Relaxed surfaces of ScGeTe3 (R-3)

Miller indices refer to the conventional cell with roughly a = 7.2 Å, c = 21.2 Å. A slab's termination, or an adsorbate's site, needn't be the most stable one. Unless it was free, the lattice is the bulk crystal's, which may come from another functional.

A (11-20) slab (8 Ge, 8 Sc and 24 Te atoms), relaxed in r2SCAN+rVV10:
40
Lattice="8.2303 0 0 2.1092 10.6616 0 0 0 28.0575" pbc="T T F"
Te 5.564 1.13 7.043
Te 1.717 7.787 7.045
Te 4.034 4.675 7.171
Ge 9.39 10.119 7.678
Sc 5.911 3.479 8.791
Sc 3.909 6.888 8.799
Ge 0.421 0.242 9.482
Te 6.691 6.223 9.709
Te 8.63 2.794 9.831
Te 4.706 9.569 9.837
Te 4.528 2.446 11.08
Te 2.338 6.217 11.105
Te 8.901 9.836 11.065
Sc 7.223 1.799 12.245
Ge 6.18 5.909 12.237
Ge 4.097 4.709 12.267
Sc 3.143 8.881 12.26
Te 1.638 0.941 13.286
Te 7.833 4.385 13.513
Te 5.717 8.119 13.495
Te 5.567 0.946 14.544
Te 1.562 7.874 14.563
Te 3.532 4.39 14.772
Ge 1.073 0.621 15.791
Sc 6.177 3.532 15.813
Sc 4.136 7.112 15.798
Ge 9.329 10.084 15.821
Te 0.642 2.885 16.978
Te 6.609 6.156 16.993
Te 4.941 9.775 16.953
Te 4.77 2.537 18.227
Te 2.573 6.423 18.22
Te 8.818 9.769 18.348
Ge 4.749 5.088 18.575
Sc 7.489 1.852 19.266
Sc 3.37 9.105 19.258
Ge 6.119 5.873 20.379
Te 1.136 0.656 20.887
Te 7.836 4.201 21.015
Te 5.561 8.206 21.013

A (11-20) slab (8 Ge, 8 Sc and 24 Te atoms), relaxed in r2SCAN+rVV10:
40
Lattice="8.2303 0 0 2.1092 10.6616 0 0 0 29.0957" pbc="T T F"
Ge 10.123 10.61 7.846
Te 7.945 2.596 8.512
Te 7.676 6.218 8.719
Te 4.485 10.569 8.764
Te 3.471 6.894 9.182
Te 5.094 2.678 9.314
Sc 6.07 8.328 9.396
Te 8.751 9.781 10.05
Ge 4.288 4.816 10.649
Ge 6.501 5.763 10.975
Sc 3.139 9.054 11.034
Sc 7.216 1.757 11.155
Te 1.695 1.006 12.11
Te 5.878 8.109 12.23
Te 8.009 4.328 12.459
Te 1.637 7.836 13.243
Te 3.705 4.497 13.256
Te 5.468 0.978 13.385
Sc 4.183 7.078 14.519
Ge 9.307 10.044 14.5
Ge 1.032 0.617 14.596
Sc 6.157 3.584 14.577
Te 4.872 9.684 15.711
Te 6.634 6.164 15.84
Te 8.702 2.825 15.853
Te 2.33 6.333 16.636
Te 4.462 2.553 16.865
Te 8.645 9.656 16.986
Sc 3.123 8.904 17.941
Sc 7.201 1.608 18.061
Ge 3.838 4.898 18.121
Ge 6.051 5.845 18.446
Te 1.589 0.881 19.045
Sc 4.27 2.333 19.7
Te 5.246 7.983 19.782
Te 6.869 3.767 19.914
Te 5.854 0.093 20.332
Te 2.664 4.444 20.377
Te 2.395 8.066 20.583
Ge 0.217 0.052 21.25

A (11-20) slab (12 Ge, 12 Sc and 36 Te atoms), relaxed in r2SCAN+rVV10 with the first 20 atoms held:
60
Lattice="8.2303 0 0 2.1092 10.6616 0 0 0 35.1554" pbc="T T F"
Te 1.566 7.859 14.548
Te 5.533 0.95 14.561
Te 3.555 4.395 14.752
Ge 1.038 0.596 15.803
Sc 6.199 3.559 15.803
Sc 4.14 7.102 15.803
Ge 9.301 10.066 15.803
Te 6.785 6.267 16.854
Te 4.807 9.712 17.046
Te 8.774 2.802 17.059
Te 4.626 2.529 18.097
Te 2.472 6.281 18.11
Te 8.724 9.726 18.301
Sc 7.201 1.772 19.352
Ge 4.132 4.735 19.352
Ge 6.208 5.927 19.352
Sc 3.139 8.89 19.352
Te 1.615 0.936 20.403
Te 7.867 4.381 20.595
Te 5.713 8.133 20.608
Te 5.596 1.148 7.023
Te 1.75 7.81 7.024
Te 4.013 4.665 7.193
Ge 9.415 10.136 7.667
Sc 5.92 3.487 8.793
Sc 3.928 6.899 8.796
Ge 0.411 0.238 9.509
Te 6.711 6.234 9.695
Te 4.712 9.582 9.846
Te 8.63 2.792 9.855
Te 4.526 2.446 11.067
Te 2.346 6.227 11.087
Te 8.892 9.828 11.085
Ge 4.099 4.712 12.249
Ge 6.183 5.913 12.219
Sc 7.209 1.793 12.258
Sc 3.15 8.887 12.262
Te 1.629 0.943 13.308
Te 7.836 4.397 13.508
Te 5.725 8.109 13.503
Te 5.564 0.934 21.648
Te 9.784 7.883 21.652
Te 3.541 4.388 21.848
Ge 1.071 0.619 22.906
Sc 6.191 3.538 22.897
Sc 4.129 7.105 22.894
Ge 9.326 10.079 22.937
Te 0.644 2.885 24.088
Te 6.618 6.164 24.071
Te 4.932 9.765 24.068
Te 4.77 2.539 25.3
Te 2.567 6.41 25.309
Te 8.798 9.759 25.461
Ge 4.758 5.092 25.646
Sc 7.481 1.844 26.362
Sc 3.351 9.093 26.36
Ge 6.094 5.857 27.488
Te 1.157 0.665 27.962
Te 7.804 4.183 28.132
Te 5.529 8.183 28.131
